Relaxed surfaces of V3C2B (Cmcm)

Miller indices refer to the conventional cell with roughly a = 3.0 Å, b = 25.1 Å, c = 2.9 Å. A slab's termination, or an adsorbate's site, needn't be the most stable one. Unless it was free, the lattice is the bulk crystal's, which may come from another functional.

A (010) slab (2 B, 4 C and 6 V atoms), relaxed in r2SCAN:
12
Lattice="2.9337 0 0 0 2.9594 0 0 0 24.9293" pbc="T T F"
C 2.2 1.48 7.281
V 0.733 0 7.42
C 0.733 0 9.312
V 2.2 1.48 9.374
V 0.733 0 11.285
B 2.2 1.48 11.964
B 0.733 1.48 12.965
V 2.2 0 13.645
C 2.2 0 15.617
V 0.733 1.48 15.556
V 2.2 0 17.51
C 0.733 1.48 17.648
